Relaxed structures: Si0.125Ge0.875/Si0.59375Ge0.40625 on Ge(001)

Each layer is strained to the substrate's lattice, and an alloy is one quasirandom cell.

A superlattice of the two layers (Ge59Si37), relaxed in r2SCAN:
96
Lattice="7.9903 0 0 0 7.9903 0 0 0 33.0299" pbc="T T T"
Si 0.03 0.006 0.677
Ge 3.964 0.022 0.703
Ge 0.002 3.991 0.658
Ge 3.992 3.976 0.673
Si 1.968 0.004 2.062
Ge 6.023 0.012 2.054
Ge 1.995 3.994 2.083
Ge 5.994 3.986 2.078
Ge 2.015 1.967 3.473
Ge 5.974 1.993 3.499
Ge 1.987 6.025 3.455
Ge 6 5.999 3.467
Ge 0.004 1.994 4.885
Si 3.99 1.99 4.867
Ge 0.001 5.997 4.891
Ge 3.992 6.002 4.866
Ge 3.995 0.029 6.263
Ge 7.989 0.007 6.302
Ge 0.003 3.989 6.296
Ge 3.991 3.968 6.258
Ge 2.008 0.009 7.695
Ge 5.981 0.01 7.696
Ge 2.003 3.986 7.702
Ge 5.987 3.985 7.703
Ge 2.022 1.993 9.129
Ge 5.968 1.988 9.136
Ge 1.999 5.997 9.098
Ge 5.992 6.002 9.105
Ge 0.004 1.965 10.533
Si 3.991 1.993 10.508
Ge 0.005 6.026 10.533
Ge 3.991 5.997 10.508
Si 0.026 0.007 11.941
Ge 3.968 0.029 11.902
Ge -0.001 3.989 11.913
Ge 3.995 3.966 11.881
Si 1.986 0.012 13.287
Ge 6.006 0.01 13.29
Ge 2.007 3.983 13.307
Ge 5.982 3.986 13.31
Ge 2.026 1.966 14.711
Ge 5.962 1.994 14.732
Ge 2.004 6.024 14.666
Ge 5.985 5.997 14.701
Ge 0.002 1.991 16.1
Si 3.991 2.008 16.122
Ge 0.009 5.999 16.088
Ge 3.984 5.98 16.112
Ge 3.994 0.024 17.508
Ge 0.009 3.996 17.5
Si 3.986 3.971 17.467
Ge 0 7.989 17.519
Si 2.031 3.987 18.835
Si 5.959 4.013 18.811
Si 1.997 0.006 18.874
Si 5.992 7.972 18.87
Si 1.989 5.982 20.147
Si 2.003 2.006 20.178
Ge 5.986 2.015 20.195
Si 6.001 5.975 20.163
Si 0.035 2.032 21.516
Si 3.958 2.003 21.537
Si 0.011 5.954 21.472
Ge 3.983 5.986 21.524
Si 0.04 4.004 22.846
Ge 0.015 7.978 22.823
Si 3.981 0.028 22.851
Si 3.957 3.966 22.872
Ge 5.965 0.004 24.202
Si 1.996 3.995 24.224
Ge 5.997 3.99 24.17
Ge 2.027 7.989 24.256
Si 1.978 2.033 25.586
Ge 6.017 2.009 25.606
Si 2.033 5.955 25.579
Ge 5.956 5.98 25.599
Si 0.033 2.006 26.938
Ge 0.035 5.985 26.929
Ge 3.965 2.038 26.975
Si 3.959 5.952 26.967
Ge 0.02 0.027 28.312
Ge 0.012 3.969 28.332
Ge 3.976 7.957 28.326
Si 3.985 4.026 28.36
Si 1.992 0.002 29.705
Si 2.011 3.995 29.701
Si 5.981 4.019 29.671
Si 6 7.968 29.653
Si 2.002 1.996 31.019
Ge 5.988 1.986 31.011
Si 1.963 5.997 31.001
Si 6.03 6.005 30.991
Ge 3.994 6.004 32.316
Si 0.028 1.97 32.355
Si 3.967 1.99 32.351
Si 0.003 6.022 32.354
